Relaxed crystal structures

Zr3Si2 (P4/mbm), relaxed in rev-vdW-DF2:
{"group": "P4/mbm", "cell": {"a": 7.096, "c": 3.681}, "sites": [["Zr", "2a", 0, 0, 0], ["Zr", "4h", 0.1745, 0.6745, 0.5], ["Si", "4g", 0.3774, 0.8774, 0]]}

Y2Au (Pnma), relaxed in rev-vdW-DF2:
{"group": "Pnma", "cell": {"a": 7.044, "b": 4.94, "c": 8.912}, "sites": [["Y", "4c", 0.0109, 0.25, 0.1779], ["Y", "4c", 0.1503, 0.25, 0.5837], ["Au", "4c", 0.2415, 0.25, 0.9035]]}

Ti2Ge (P-62m), relaxed in rev-vdW-DF2:
{"group": "P-62m", "cell": {"a": 6.924, "c": 3.496}, "sites": [["Ti", "3f", 0.4022, 0, 0], ["Ti", "3g", 0.7397, 0, 0.5], ["Ge", "1a", 0, 0, 0], ["Ge", "2d", "1/3", "2/3", 0.5]]}

Ti2Ge (P63/mmc), relaxed in rev-vdW-DF2:
{"group": "P6_3/mmc", "cell": {"a": 4.485, "c": 5.331}, "sites": [["Ti", "2a", 0, 0, 0], ["Ti", "2d", "1/3", "2/3", 0.75], ["Ge", "2c", "1/3", "2/3", 0.25]]}

Ho2Hg (Pnma), relaxed in rev-vdW-DF2:
{"group": "Pnma", "cell": {"a": 6.909, "b": 5.032, "c": 9.104}, "sites": [["Ho", "4c", 0.0154, 0.25, 0.1956], ["Ho", "4c", 0.1716, 0.25, 0.5758], ["Hg", "4c", 0.2358, 0.25, 0.8998]]}

AuSn (P63/mmc), relaxed in rev-vdW-DF2:
{"group": "P6_3/mmc", "cell": {"a": 4.378, "c": 5.638}, "sites": [["Au", "2a", 0, 0, 0], ["Sn", "2c", "1/3", "2/3", 0.25]]}

AuSn (P63/mmc), relaxed in LDA:
{"group": "P6_3/mmc", "cell": {"a": 4.292, "c": 5.504}, "sites": [["Au", "2a", 0, 0, 0], ["Sn", "2c", "1/3", "2/3", 0.25]]}

Ho2Hg (I4/mmm), relaxed in rev-vdW-DF2:
{"group": "I4/mmm", "cell": {"a": 3.556, "c": 12.583}, "sites": [["Hg", "2a", 0, 0, 0], ["Ho", "4e", 0, 0, 0.3454]]}
